Relaxed crystal structures

Rh3Te4 (C2/m), relaxed in r2SCAN:
{"group": "I2/m", "cell": {"a": 6.873, "b": 3.973, "c": 11.401, "beta": 92.65}, "sites": [["Rh", "2a", 0, 0, 0], ["Rh", "4i", 0.983, 0, 0.2648], ["Te", "4i", 0.3451, 0, 0.3661], ["Te", "4i", 0.3315, 0, 0.8783]]}

RhTe2 (C2/m), relaxed in r2SCAN:
{"group": "C2/m", "cell": {"a": 20.064, "b": 4.019, "c": 5.383, "beta": 90.09}, "sites": [["Rh", "2a", 0, 0, 0], ["Rh", "4i", 0.3409, 0, 0.5095], ["Te", "4i", 0.1207, 0, 0.208], ["Te", "4i", 0.7822, 0, 0.2626], ["Te", "4i", 0.4561, 0, 0.2828]]}

Rh2Te3 (R-3), relaxed in r2SCAN:
{"group": "R-3", "cell": {"a": 6.884, "c": 17.072}, "sites": [["Rh", "3a", 0, 0, 0], ["Rh", "3b", 0, 0, 0.5], ["Rh", "6c", 0, 0, 0.325], ["Te", "18f", 0.3384, -0.0027, 0.2537]]}

Rh2Te3 (P6322), relaxed in r2SCAN:
{"group": "P6_322", "cell": {"a": 6.818, "c": 5.732}, "sites": [["Rh", "2b", 0, 0, 0.25], ["Rh", "2c", "1/3", "2/3", 0.25], ["Te", "6g", 0.3323, 0, 0]]}

Rh2Te3 (P-31m), relaxed in r2SCAN:
{"group": "P-31m", "cell": {"a": 6.859, "c": 5.678}, "sites": [["Rh", "1a", 0, 0, 0], ["Rh", "1b", 0, 0, 0.5], ["Rh", "2c", "1/3", "2/3", 0], ["Te", "6k", 0.3391, 0, 0.2437]]}
